Relaxed structures from a DFT study of Hg on Zn's site at the coherent twin boundary on (111) in ZnTe (F-43m)

They can include metastable forms and reference structures, such as a clean host or a free molecule. Learned potentials proposed many of the starting structures, and made any amorphous part.

A guest at one site (HgTe120Zn119), relaxed in r2SCAN:
240
Lattice="12.9704 -7.4884 0 0 14.9769 0 0 0 35.3345" pbc="T T T"
Te 6.48 -3.742 2.625
Te 10.79 -3.733 2.603
Te 0.001 0.001 2.625
Te 4.323 0.001 2.625
Te 8.642 0.004 2.625
Te 2.162 3.743 2.625
Te 10.815 3.747 2.625
Te 6.505 3.755 2.603
Te 0 7.482 2.625
Te 4.325 7.482 2.625
Te 8.652 7.492 2.625
Te 2.162 11.211 2.603
Zn 8.642 -4.989 3.506
Zn 12.951 -4.981 3.474
Zn 6.484 -1.247 3.512
Zn 10.803 -1.245 3.506
Zn 4.344 2.508 3.473
Zn 8.653 2.5 3.506
Zn 2.162 6.238 3.512
Zn 6.492 6.244 3.506
Zn 10.811 6.242 3.513
Zn 0 9.978 3.506
Zn 4.324 9.978 3.506
Zn 2.162 13.706 3.474
Te 12.847 -4.921 6.107
Te 4.448 2.568 6.107
Te 2.162 13.585 6.107
Te 6.479 -1.244 6.161
Te 10.788 -1.233 6.154
Te 8.671 2.507 6.154
Te 12.968 2.47 6.154
Te 2.162 6.232 6.161
Te 10.816 6.244 6.161
Te 6.507 6.256 6.154
Te 4.326 9.959 6.154
Te 8.623 9.995 6.154
Zn 8.638 -2.491 7.05
Zn 8.656 4.998 7.049
Zn 2.162 8.726 7.05
Zn 10.768 8.74 7.05
Zn 4.341 12.445 7.05
Zn 12.948 -2.463 7.05
Hg 2.162 1.248 7.054
Zn 10.809 1.248 7.053
Zn 6.526 1.252 7.05
Zn 4.347 5.026 7.05
Zn 12.954 4.956 7.051
Zn 6.485 8.737 7.053
Te 10.808 -6.24 9.707
Te 4.323 -2.497 9.707
Te 8.646 -2.496 9.707
Te 6.486 1.249 9.707
Te 10.809 1.248 9.709
Te -0.001 4.992 9.707
Te 4.325 4.993 9.707
Te 8.647 4.993 9.707
Te 2.162 8.736 9.707
Te 6.485 8.736 9.709
Te 0 12.479 9.707
Te 2.162 1.248 9.863
Zn 8.647 -4.992 10.596
Zn 12.947 -4.979 10.629
Zn 6.485 -1.248 10.595
Zn 10.808 -1.248 10.596
Zn 4.347 2.509 10.629
Zn 8.647 2.496 10.596
Zn 2.162 6.24 10.595
Zn 6.485 6.24 10.596
Zn 10.808 6.24 10.595
Zn 0 9.984 10.596
Zn 4.323 9.984 10.596
Zn 2.162 13.702 10.629
Te 8.645 -4.99 13.242
Te 6.484 -1.247 13.241
Te 10.806 -1.248 13.242
Te 8.649 2.498 13.242
Te 2.162 6.239 13.241
Te 6.488 6.241 13.242
Te 10.81 6.241 13.241
Te 0.001 9.982 13.242
Te 4.323 9.982 13.242
Te 12.958 -4.985 13.27
Te 4.336 2.503 13.269
Te 2.162 13.714 13.27
Zn 6.483 -3.744 14.123
Zn 10.797 -3.737 14.14
Zn 4.325 -0.001 14.131
Zn 8.645 0.002 14.123
Zn 2.162 3.746 14.131
Zn 10.811 3.744 14.123
Zn 6.497 3.751 14.14
Zn -0.001 7.486 14.123
Zn 4.324 7.486 14.123
Zn 8.648 7.49 14.123
Zn 12.969 7.487 14.131
Zn 2.162 11.219 14.14
Te 6.484 -3.744 16.771
Te 10.804 -3.741 16.783
Te -0.001 -0.001 16.777
Te 4.325 -0.001 16.777
Te 8.646 0.001 16.771
Te 2.162 3.745 16.777
Te 6.49 3.747 16.783
Te 10.81 3.744 16.771
Te 0 7.487 16.771
Te 4.324 7.487 16.771
Te 8.648 7.489 16.771
Te 2.162 11.227 16.783
Zn 10.807 -6.24 17.657
Zn 4.324 -2.498 17.657
Zn 8.642 -2.493 17.658
Zn 2.162 1.248 17.656
Zn 6.486 1.248 17.657
Zn 10.809 1.248 17.652
Zn -0.001 4.993 17.657
Zn 4.324 4.993 17.657
Zn 8.652 4.995 17.658
Zn 2.162 8.73 17.658
Zn 6.485 8.736 17.652
Zn 0 12.479 17.657
Te 10.808 -6.24 20.303
Te 4.324 -2.497 20.303
Te 8.645 -2.495 20.304
Te 2.162 1.248 20.302
Te 6.486 1.248 20.303
Te 10.809 1.248 20.299
Te 0 4.993 20.303
Te 4.324 4.993 20.303
Te 8.649 4.993 20.304
Te 2.162 8.734 20.304
Te 6.485 8.736 20.299
Te 0 12.48 20.303
Zn 8.646 -4.992 21.182
Zn 2.162 -1.249 21.182
Zn 6.484 -1.247 21.185
Zn 10.808 -1.248 21.182
Zn 0 2.496 21.182
Zn 4.324 2.496 21.182
Zn 8.648 2.496 21.182
Zn 2.162 6.239 21.185
Zn 6.486 6.241 21.182
Zn 10.81 6.241 21.185
Zn 0 9.984 21.182
Zn 4.324 9.984 21.182
Te 8.647 -4.992 23.828
Te 2.162 -1.249 23.828
Te 6.485 -1.248 23.83
Te 10.808 -1.248 23.828
Te 0 2.496 23.828
Te 4.324 2.496 23.828
Te 8.647 2.496 23.828
Te 2.162 6.24 23.83
Te 6.486 6.24 23.828
Te 10.809 6.241 23.83
Te 0 9.984 23.828
Te 4.324 9.984 23.828
Zn 6.485 -3.745 24.715
Zn 10.808 -3.744 24.715
Zn 0.001 0 24.715
Zn 4.323 0 24.715
Zn 8.647 0 24.715
Zn 2.162 3.743 24.715
Zn 6.486 3.744 24.715
Zn 10.809 3.744 24.715
Zn 0 7.488 24.715
Zn 4.324 7.488 24.715
Zn 8.647 7.489 24.715
Zn 2.162 11.232 24.715
Te 6.485 -3.745 27.371
Te 10.809 -3.744 27.371
Te 0.001 0 27.37
Te 4.323 0 27.37
Te 8.648 0 27.371
Te 2.162 3.743 27.37
Te 6.486 3.744 27.371
Te 10.809 3.744 27.371
Te 0 7.489 27.371
Te 4.324 7.489 27.371
Te 8.647 7.489 27.371
Te 2.162 11.232 27.371
Zn 8.647 -4.992 28.257
Zn 2.162 -1.248 28.256
Zn 6.485 -1.248 28.253
Zn 10.809 -1.248 28.257
Zn 0 2.496 28.256
Zn 4.324 2.496 28.256
Zn 8.648 2.496 28.257
Zn 2.162 6.24 28.253
Zn 6.486 6.241 28.257
Zn 10.81 6.241 28.253
Zn 0 9.985 28.257
Zn 4.324 9.985 28.257
Te 8.647 -4.992 30.901
Te 2.162 -1.248 30.901
Te 6.483 -1.247 30.897
Te 10.809 -1.248 30.901
Te 0.001 2.496 30.901
Te 4.324 2.496 30.901
Te 8.648 2.496 30.901
Te 2.162 6.238 30.897
Te 6.486 6.241 30.901
Te 10.811 6.242 30.897
Te 0 9.984 30.901
Te 4.324 9.984 30.901
Zn 10.809 -6.241 31.781
Zn 4.324 -2.496 31.781
Zn 8.644 -2.494 31.777
Zn 2.162 1.248 31.783
Zn 6.485 1.248 31.781
Zn 10.809 1.248 31.785
Zn 0.001 4.992 31.781
Zn 4.324 4.992 31.781
Zn 8.651 4.994 31.777
Zn 2.162 8.733 31.777
Zn 6.486 8.737 31.785
Zn 0 12.481 31.781
Te 10.81 -6.239 34.427
Te 4.323 -2.496 34.427
Te 8.639 -2.491 34.422
Te 2.162 1.248 34.43
Te 6.485 1.249 34.427
Te 10.809 1.248 34.432
Te 0 4.991 34.427
Te 4.324 4.991 34.427
Te 8.656 4.997 34.422
Te 2.162 8.727 34.422
Te 6.486 8.737 34.432
Te 0.002 12.481 34.427
Zn 6.482 -3.743 35.312
Zn 10.8 -3.739 35.295
Zn 0 0 35.312
Zn 4.324 0 35.313
Zn 8.645 0.002 35.312
Zn 2.162 3.744 35.313
Zn 6.495 3.75 35.295
Zn 10.812 3.745 35.312
Zn 0 7.485 35.312
Zn 4.325 7.485 35.312
Zn 8.65 7.491 35.312
Zn 2.162 11.222 35.295

A guest at one site (HgTe120Zn119), relaxed in r2SCAN:
240
Lattice="12.9704 -7.4884 0 0 14.9769 0 0 0 35.3345" pbc="T T T"
Te 10.805 -3.741 2.619
Te 0.001 0.001 2.623
Te 4.323 0.003 2.628
Te 8.646 0.001 2.623
Te 12.966 0.002 2.619
Te 2.164 3.743 2.628
Te 6.483 3.743 2.628
Te 10.812 3.748 2.619
Te 4.323 7.488 2.623
Te 8.651 7.49 2.619
Te 2.163 11.228 2.619
Te 6.484 11.228 2.619
Zn 8.647 -4.992 3.503
Zn 12.965 -4.988 3.497
Zn 6.485 -1.254 3.497
Zn 10.807 -1.247 3.507
Zn 4.324 2.497 3.526
Zn 8.652 2.5 3.497
Zn 2.156 6.244 3.497
Zn 6.491 6.244 3.497
Zn 10.81 6.242 3.507
Zn 0 9.985 3.503
Zn 4.323 9.983 3.507
Zn 2.162 13.723 3.497
Te 8.647 -4.991 6.149
Te 12.958 -4.986 6.141
Te 6.486 -1.26 6.141
Te 8.658 2.502 6.141
Te 2.151 6.249 6.141
Te 6.495 6.249 6.141
Te -0.001 9.986 6.149
Te 2.16 13.717 6.141
Te 10.807 -1.246 6.154
Te 4.323 2.497 6.175
Te 10.81 6.242 6.154
Te 4.323 9.984 6.154
Zn 10.805 -6.239 7.042
Zn 4.323 -2.497 7.042
Zn 8.648 -2.498 7.042
Zn 12.969 -2.494 7.042
Zn 2.141 1.238 7.01
Zn 6.504 1.238 7.01
Zn 10.812 1.25 7.042
Zn 4.323 5.017 7.009
Zn 8.648 4.994 7.041
Zn 12.968 4.99 7.042
Zn 2.159 8.741 7.042
Zn 6.487 8.741 7.042
Te 4.322 -2.489 9.7
Te 8.665 -2.511 9.7
Te 2.038 1.178 9.653
Te 6.608 1.178 9.653
Te 10.831 1.241 9.7
Te 0.004 4.991 9.7
Te 8.641 4.991 9.7
Te 12.95 4.977 9.7
Te 4.323 5.137 9.653
Te 10.784 8.729 9.7
Te 2.156 8.762 9.7
Te 6.489 8.763 9.7
Zn 8.646 -4.991 10.599
Zn 12.931 -4.991 10.593
Zn 6.503 -1.281 10.594
Zn 10.815 -1.251 10.59
Hg 4.323 2.498 10.608
Zn 8.685 2.498 10.593
Zn 10.8 6.237 10.591
Zn 2.141 6.275 10.594
Zn 6.504 6.275 10.593
Zn -0.001 9.986 10.599
Zn 4.323 9.994 10.591
Zn 2.142 13.696 10.594
Te 8.646 -4.992 13.243
Te 12.969 -4.991 13.239
Te 2.161 -1.249 13.239
Te 6.484 -1.249 13.239
Te 10.809 -1.248 13.237
Te 8.647 2.498 13.239
Te 2.16 6.241 13.239
Te 6.486 6.241 13.239
Te 10.807 6.241 13.237
Te -0.001 9.985 13.243
Te 4.323 9.986 13.237
Te 4.323 2.497 13.404
Zn 6.484 -3.744 14.124
Zn 10.808 -3.743 14.124
Zn -0.001 0 14.121
Zn 8.647 0 14.121
Zn 10.808 3.746 14.124
Zn -0.001 7.488 14.124
Zn 4.323 7.49 14.121
Zn 8.647 7.489 14.124
Zn 2.161 11.233 14.124
Zn 4.323 -0.029 14.16
Zn 2.136 3.759 14.16
Zn 6.51 3.759 14.16
Te 10.807 -3.742 16.772
Te 0.001 0 16.769
Te 4.323 -0.015 16.802
Te 8.646 0 16.769
Te 12.967 0 16.772
Te 10.81 3.746 16.772
Te 2.149 3.752 16.802
Te 6.498 3.752 16.802
Te 4.323 7.487 16.769
Te 8.649 7.489 16.772
Te 2.162 11.23 16.773
Te 6.484 11.23 16.772
Zn 10.81 -6.239 17.654
Zn 8.644 -2.496 17.654
Zn 12.958 -2.489 17.671
Zn 2.159 1.247 17.662
Zn 6.487 1.246 17.662
Zn 10.807 1.25 17.654
Zn 4.323 4.995 17.661
Zn 8.659 4.999 17.671
Zn 2.161 8.734 17.654
Zn 6.486 8.734 17.654
Zn 0.002 12.481 17.654
Zn 4.323 12.466 17.671
Te 10.81 -6.24 20.301
Te 8.646 -2.496 20.301
Te 12.965 -2.494 20.314
Te 2.161 1.246 20.308
Te 6.487 1.247 20.308
Te 10.808 1.248 20.301
Te 4.324 4.993 20.308
Te 8.652 4.995 20.314
Te 2.162 8.734 20.301
Te 6.486 8.735 20.301
Te 0.001 12.48 20.301
Te 4.324 12.474 20.314
Zn 8.647 -4.993 21.182
Zn 6.486 -1.25 21.187
Zn 10.803 -1.246 21.189
Zn -0.001 2.496 21.187
Zn 4.324 2.495 21.186
Zn 8.648 2.496 21.187
Zn 2.161 6.24 21.187
Zn 6.486 6.241 21.187
Zn 10.814 6.243 21.189
Zn 0 9.984 21.182
Zn 4.324 9.977 21.189
Zn 2.162 13.727 21.187
Te 8.647 -4.993 23.829
Te 2.162 -1.25 23.833
Te 6.486 -1.25 23.833
Te 10.807 -1.248 23.834
Te 0 2.495 23.833
Te 4.324 2.495 23.832
Te 8.648 2.495 23.833
Te 2.162 6.24 23.833
Te 6.486 6.24 23.833
Te 10.811 6.241 23.834
Te 0.001 9.983 23.829
Te 4.324 9.981 23.834
Zn 10.808 -3.745 24.718
Zn 0.002 0 24.721
Zn 4.324 -0.001 24.718
Zn 8.646 -0.001 24.721
Zn 2.162 3.743 24.718
Zn 6.486 3.743 24.718
Zn 10.81 3.743 24.718
Zn 0 7.488 24.718
Zn 4.324 7.486 24.721
Zn 8.648 7.488 24.718
Zn 2.162 11.23 24.718
Zn 6.486 11.23 24.718
Te 6.486 -3.745 27.374
Te 10.809 -3.745 27.373
Te 0.001 -0.001 27.376
Te 4.324 -0.001 27.374
Te 8.648 -0.001 27.376
Te 2.163 3.743 27.374
Te 6.486 3.743 27.374
Te 10.81 3.743 27.373
Te 0.001 7.487 27.373
Te 4.324 7.487 27.376
Te 8.648 7.487 27.373
Te 2.163 11.231 27.373
Zn 8.648 -4.993 28.259
Zn 2.163 -1.249 28.259
Zn 6.486 -1.249 28.259
Zn 10.81 -1.249 28.259
Zn 0.001 2.496 28.259
Zn 4.324 2.495 28.26
Zn 8.648 2.496 28.259
Zn 2.162 6.239 28.259
Zn 6.487 6.239 28.259
Zn 10.809 6.239 28.259
Zn 0.001 9.984 28.259
Zn 4.324 9.984 28.259
Te 8.648 -4.993 30.903
Te 2.163 -1.249 30.903
Te 6.485 -1.249 30.903
Te 10.81 -1.249 30.903
Te 0.001 2.495 30.903
Te 4.324 2.495 30.904
Te 8.647 2.495 30.903
Te 2.163 6.239 30.903
Te 6.486 6.239 30.903
Te 10.809 6.239 30.903
Te 0.001 9.984 30.903
Te 4.324 9.985 30.903
Zn 10.81 -6.241 31.783
Zn 4.324 -2.496 31.785
Zn 8.647 -2.497 31.783
Zn 2.163 1.247 31.785
Zn 6.486 1.247 31.785
Zn 10.809 1.247 31.783
Zn 0.001 4.991 31.785
Zn 4.324 4.991 31.785
Zn 8.647 4.991 31.785
Zn 2.163 8.735 31.783
Zn 6.486 8.735 31.783
Zn 0.001 12.48 31.783
Te 10.81 -6.24 34.428
Te 4.324 -2.495 34.431
Te 8.646 -2.496 34.428
Te 2.162 1.248 34.431
Te 6.485 1.248 34.431
Te 10.808 1.249 34.428
Te 0.002 4.991 34.431
Te 4.324 4.992 34.431
Te 8.646 4.991 34.431
Te 2.162 8.735 34.428
Te 6.486 8.735 34.428
Te 0.001 12.481 34.428
Zn 10.808 -3.743 35.308
Zn 0 0 35.311
Zn 4.324 0.002 35.315
Zn 8.647 0 35.311
Zn 12.969 0 35.308
Zn 2.164 3.743 35.315
Zn 6.484 3.743 35.315
Zn 10.81 3.745 35.308
Zn 4.324 7.488 35.311
Zn 8.649 7.489 35.308
Zn 2.163 11.231 35.308
Zn 6.485 11.231 35.308

A guest at one site (HgTe120Zn119), relaxed in r2SCAN:
240
Lattice="12.9704 -7.4884 0 0 14.9769 0 0 0 35.3345" pbc="T T T"
Te 10.785 -3.735 2.625
Te 4.323 -0.145 2.576
Te 0.005 0.003 2.629
Te 8.641 0.003 2.63
Te 12.949 0.015 2.625
Te 2.036 3.816 2.575
Te 6.611 3.816 2.575
Te 10.832 3.754 2.625
Te 4.323 7.482 2.63
Te 8.667 7.503 2.625
Te 2.159 11.207 2.625
Te 6.488 11.207 2.625
Zn 8.647 -4.993 3.517
Zn 12.93 -4.992 3.515
Zn 6.504 -1.283 3.515
Zn 10.8 -1.244 3.515
Hg 4.324 2.497 3.509
Zn 8.687 2.497 3.515
Zn 10.816 6.245 3.515
Zn 2.141 6.274 3.515
Zn 6.505 6.275 3.515
Zn 0 9.984 3.517
Zn 4.323 9.975 3.515
Zn 2.142 13.693 3.515
Te 8.646 -4.993 6.163
Te 2.161 -1.249 6.162
Te 6.485 -1.249 6.162
Te 10.807 -1.248 6.163
Te -0.001 2.496 6.162
Te 8.647 2.496 6.162
Te 2.161 6.24 6.162
Te 6.485 6.24 6.162
Te 10.809 6.24 6.163
Te 0 9.984 6.163
Te 4.323 9.983 6.163
Te 4.323 2.495 6.311
Zn 10.809 -6.24 7.052
Zn 8.645 -2.497 7.052
Zn 12.969 -2.496 7.052
Zn 2.14 1.235 7.085
Zn 6.507 1.235 7.085
Zn 10.808 1.249 7.052
Zn 4.323 5.017 7.085
Zn 8.648 4.992 7.052
Zn 2.161 8.735 7.052
Zn 6.486 8.735 7.051
Zn 0.001 12.48 7.052
Zn 4.323 12.479 7.052
Te 4.323 -2.496 9.71
Te 8.648 -2.498 9.709
Te 2.151 1.241 9.737
Te 6.495 1.242 9.737
Te 10.81 1.247 9.709
Te 0 4.991 9.71
Te 4.323 5.004 9.737
Te 8.646 4.991 9.71
Te 12.969 4.991 9.709
Te 2.161 8.737 9.709
Te 6.485 8.737 9.709
Te 10.807 8.736 9.709
Zn 8.647 -4.993 10.596
Zn 12.962 -4.991 10.607
Zn 6.487 -1.257 10.607
Zn 10.809 -1.249 10.596
Zn 4.323 2.496 10.598
Zn 8.655 2.498 10.607
Zn 2.155 6.246 10.607
Zn 6.491 6.246 10.607
Zn 10.808 6.24 10.596
Zn 0 9.984 10.596
Zn 4.323 9.984 10.596
Zn 2.159 13.72 10.607
Te 8.647 -4.992 13.241
Te 12.967 -4.991 13.249
Te 6.485 -1.252 13.249
Te 10.808 -1.248 13.241
Te 4.324 2.496 13.245
Te 8.65 2.498 13.249
Te 2.159 6.242 13.249
Te 6.489 6.242 13.249
Te 10.81 6.241 13.241
Te 0 9.984 13.241
Te 4.324 9.983 13.241
Te 2.162 13.725 13.249
Zn 10.806 -3.742 14.127
Zn 0 0 14.125
Zn 4.324 0 14.126
Zn 8.647 0 14.125
Zn 12.967 0.001 14.127
Zn 2.162 3.744 14.126
Zn 6.485 3.744 14.126
Zn 10.812 3.746 14.127
Zn 4.323 7.488 14.125
Zn 8.65 7.49 14.127
Zn 2.162 11.229 14.127
Zn 6.485 11.229 14.127
Te 6.486 -3.746 16.773
Te 10.808 -3.743 16.772
Te 0 0 16.772
Te 4.324 0 16.772
Te 8.647 0 16.772
Te 2.162 3.744 16.772
Te 6.486 3.744 16.772
Te 10.81 3.745 16.772
Te -0.001 7.489 16.772
Te 4.324 7.489 16.772
Te 8.649 7.489 16.772
Te 2.162 11.231 16.773
Zn 10.81 -6.24 17.654
Zn 4.324 -2.497 17.652
Zn 8.646 -2.496 17.654
Zn 2.162 1.248 17.653
Zn 6.486 1.248 17.653
Zn 10.808 1.249 17.654
Zn 0 4.993 17.652
Zn 4.324 4.992 17.653
Zn 8.648 4.993 17.652
Zn 2.162 8.736 17.654
Zn 6.486 8.736 17.654
Zn 0.001 12.481 17.654
Te 10.81 -6.24 20.3
Te 4.324 -2.496 20.298
Te 8.647 -2.496 20.3
Te 2.162 1.248 20.299
Te 6.486 1.248 20.299
Te 10.809 1.249 20.3
Te 0 4.993 20.298
Te 4.324 4.993 20.299
Te 8.648 4.993 20.298
Te 2.162 8.736 20.3
Te 6.486 8.736 20.3
Te 0.001 12.481 20.3
Zn 8.647 -4.992 21.18
Zn 2.163 -1.248 21.18
Zn 6.485 -1.248 21.18
Zn 10.809 -1.248 21.18
Zn 0.001 2.497 21.18
Zn 4.324 2.497 21.18
Zn 8.647 2.497 21.18
Zn 2.162 6.24 21.18
Zn 6.486 6.24 21.18
Zn 10.809 6.241 21.18
Zn 0.001 9.985 21.18
Zn 4.324 9.985 21.18
Te 8.648 -4.992 23.826
Te 2.163 -1.248 23.825
Te 6.485 -1.248 23.825
Te 10.809 -1.248 23.826
Te 0.001 2.497 23.825
Te 4.324 2.497 23.825
Te 8.648 2.497 23.825
Te 2.162 6.24 23.825
Te 6.487 6.24 23.825
Te 10.809 6.241 23.826
Te 0.001 9.985 23.826
Te 4.324 9.985 23.826
Zn 6.486 -3.744 24.713
Zn 10.809 -3.744 24.712
Zn 0.001 0.001 24.709
Zn 4.324 0.001 24.712
Zn 8.647 0.001 24.709
Zn 2.163 3.744 24.712
Zn 6.486 3.744 24.712
Zn 10.81 3.745 24.712
Zn 0 7.489 24.712
Zn 4.324 7.488 24.709
Zn 8.648 7.489 24.712
Zn 2.162 11.233 24.713
Te 6.486 -3.744 27.369
Te 10.809 -3.744 27.368
Te 0.003 0.002 27.364
Te 4.324 0.001 27.368
Te 8.645 0.002 27.364
Te 2.163 3.744 27.368
Te 6.486 3.744 27.368
Te 10.81 3.745 27.368
Te 0 7.489 27.368
Te 4.324 7.486 27.364
Te 8.648 7.489 27.368
Te 2.162 11.233 27.369
Zn 10.806 -1.246 28.249
Zn 10.813 6.243 28.249
Zn 4.324 9.981 28.249
Zn 8.648 -4.992 28.256
Zn 2.162 -1.247 28.252
Zn 6.486 -1.247 28.253
Zn 0.001 2.496 28.252
Zn 4.324 2.497 28.255
Zn 8.647 2.496 28.252
Zn 2.163 6.241 28.252
Zn 6.486 6.241 28.252
Zn 0.001 9.985 28.256
Te 8.647 -4.992 30.901
Te 2.163 -1.248 30.896
Te 6.484 -1.248 30.897
Te 10.8 -1.243 30.892
Te 0.001 2.497 30.896
Te 4.324 2.496 30.9
Te 8.646 2.497 30.897
Te 2.162 6.239 30.896
Te 6.486 6.239 30.896
Te 10.818 6.246 30.892
Te 0 9.985 30.901
Te 4.324 9.975 30.892
Zn 10.811 -6.238 31.781
Zn 8.644 -2.495 31.781
Zn 12.961 -2.49 31.763
Zn 2.162 1.248 31.782
Zn 6.486 1.248 31.782
Zn 10.807 1.251 31.781
Zn 4.324 4.993 31.782
Zn 8.657 4.998 31.763
Zn 2.161 8.734 31.781
Zn 6.487 8.734 31.781
Zn 0.004 12.482 31.781
Zn 4.324 12.47 31.764
Te 10.813 -6.236 34.429
Te 8.641 -2.494 34.429
Te 12.951 -2.485 34.406
Te 2.163 1.248 34.429
Te 6.484 1.249 34.429
Te 10.804 1.252 34.429
Te 4.323 4.991 34.429
Te 8.667 5.004 34.406
Te 2.161 8.73 34.429
Te 6.486 8.73 34.429
Te 0.006 12.483 34.429
Te 4.323 12.458 34.406
Zn 10.803 -3.741 35.311
Zn 0.002 0.001 35.315
Zn 4.324 -0.024 35.277
Zn 8.645 0.001 35.315
Zn 12.965 0.003 35.311
Zn 10.814 3.748 35.311
Zn 2.141 3.756 35.276
Zn 6.506 3.756 35.276
Zn 4.324 7.486 35.315
Zn 8.653 7.492 35.311
Zn 2.162 11.226 35.311
Zn 6.485 11.226 35.311
